Relaxed crystal structures

CeIr4Al4 (P4/nmm), relaxed in r2SCAN:
{"group": "P4/nmm", "origin": 2, "cell": {"a": 4.167, "c": 16.737}, "sites": [["Ce", "2c", 0.25, 0.25, 0.241], ["Al", "2c", 0.25, 0.25, 0.0045], ["Ir", "4f", 0.75, 0.25, 0.0921], ["Al", "2c", 0.25, 0.25, 0.8273], ["Ir", "2c", 0.25, 0.25, 0.6785], ["Al", "4f", 0.75, 0.25, 0.4071], ["Ir", "2c", 0.25, 0.25, 0.4985]]}

CePd4Al4 (P4/nmm), relaxed in r2SCAN:
{"group": "P4/nmm", "origin": 2, "cell": {"a": 4.316, "c": 16.468}, "sites": [["Ce", "2c", 0.25, 0.25, 0.2499], ["Al", "2c", 0.25, 0.25, 0.0048], ["Pd", "4f", 0.75, 0.25, 0.0898], ["Al", "2c", 0.25, 0.25, 0.8257], ["Pd", "2c", 0.25, 0.25, 0.6742], ["Al", "4f", 0.75, 0.25, 0.4069], ["Pd", "2c", 0.25, 0.25, 0.4954]]}

CePt4Al4 (P4/nmm), relaxed in r2SCAN:
{"group": "P4/nmm", "origin": 2, "cell": {"a": 4.321, "c": 16.405}, "sites": [["Ce", "2c", 0.25, 0.25, 0.2492], ["Al", "2c", 0.25, 0.25, 0.0058], ["Pt", "4f", 0.75, 0.25, 0.0912], ["Al", "2c", 0.25, 0.25, 0.8245], ["Pt", "2c", 0.25, 0.25, 0.6745], ["Al", "4f", 0.75, 0.25, 0.4059], ["Pt", "2c", 0.25, 0.25, 0.4922]]}

CeIr4Be4 (P42/nmc), relaxed in r2SCAN:
{"group": "P4_2/nmc", "origin": 1, "cell": {"a": 5.594, "c": 7.599}, "sites": [["Ce", "2b", 0, 0, 0.5], ["Ir", "8g", 0, 0.2457, 0.1302], ["Be", "8g", 0, 0.3137, 0.8317]]}
